Relaxed surfaces of GeIrO4 (Cmmm)

Miller indices refer to the conventional cell with roughly a = 6.3 Å, b = 6.4 Å, c = 3.1 Å. A slab's termination, or an adsorbate's site, needn't be the most stable one. Unless it was free, the lattice is the bulk crystal's, which may come from another functional.

A (100) slab with H added as an adsorbate (Ge12HIr12O48, net moment 1 μB), relaxed in r2SCAN with the first 44 atoms held:
73
Lattice="6.0669 0 0 0 12.6806 0 0 0 23.1522" pbc="T T F"
O 0 3.184 5.889
O 3.033 3.184 5.889
O 0 9.524 5.889
O 3.033 9.524 5.889
O 1.517 1.154 7.001
O 4.55 1.154 7.001
O 1.517 5.184 7.016
O 4.55 5.184 7.016
O 1.517 7.494 7.001
O 4.55 7.494 7.001
O 1.517 11.524 7.016
O 4.55 11.524 7.016
Ir 1.517 3.168 7.078
Ir 4.55 3.168 7.078
Ir 1.517 9.509 7.078
Ir 4.55 9.509 7.078
Ge 0 -0.001 7.278
Ge 3.033 -0.001 7.278
Ge 0 6.339 7.278
Ge 3.033 6.339 7.278
O 0 3.16 8.409
O 3.033 3.16 8.409
O 0 9.5 8.409
O 3.033 9.5 8.409
O 0 0.01 9.049
O 3.033 0.01 9.049
O 0 6.35 9.049
O 3.033 6.35 9.049
O 1.517 1.986 10.334
O 4.55 1.986 10.334
Ge 0 3.168 10.326
Ge 3.033 3.168 10.326
O 1.517 4.349 10.318
O 4.55 4.349 10.318
Ir 1.517 6.338 10.326
Ir 4.55 6.338 10.326
O 1.517 8.326 10.334
O 4.55 8.326 10.334
Ge 0 9.508 10.326
Ge 3.033 9.508 10.326
O 1.517 10.69 10.318
O 4.55 10.69 10.318
Ir 1.517 12.678 10.326
Ir 4.55 12.678 10.326
O 0 6.327 11.603
O 3.033 6.321 11.604
O 0 12.656 11.604
O 3.033 12.659 11.611
O 0 3.186 12.232
O 0 9.525 12.246
O 3.033 9.559 12.247
O 3.033 3.187 12.255
Ge 0 0.014 13.369
Ge 3.033 0.005 13.384
Ge 3.033 6.344 13.375
Ge 0 6.351 13.373
O 1.503 1.165 13.629
O 4.564 1.165 13.629
Ir 1.496 3.179 13.575
Ir 4.57 3.179 13.575
O 1.509 7.505 13.629
O 4.558 7.505 13.629
Ir 1.52 9.515 13.567
Ir 4.547 9.515 13.567
O 1.505 5.194 13.662
O 4.562 5.194 13.662
O 1.495 11.531 13.708
O 4.572 11.531 13.708
O 3.033 3.163 14.725
O 3.033 9.498 14.735
O 0 3.161 14.81
O 0 9.396 14.945
H 0 10.143 15.556
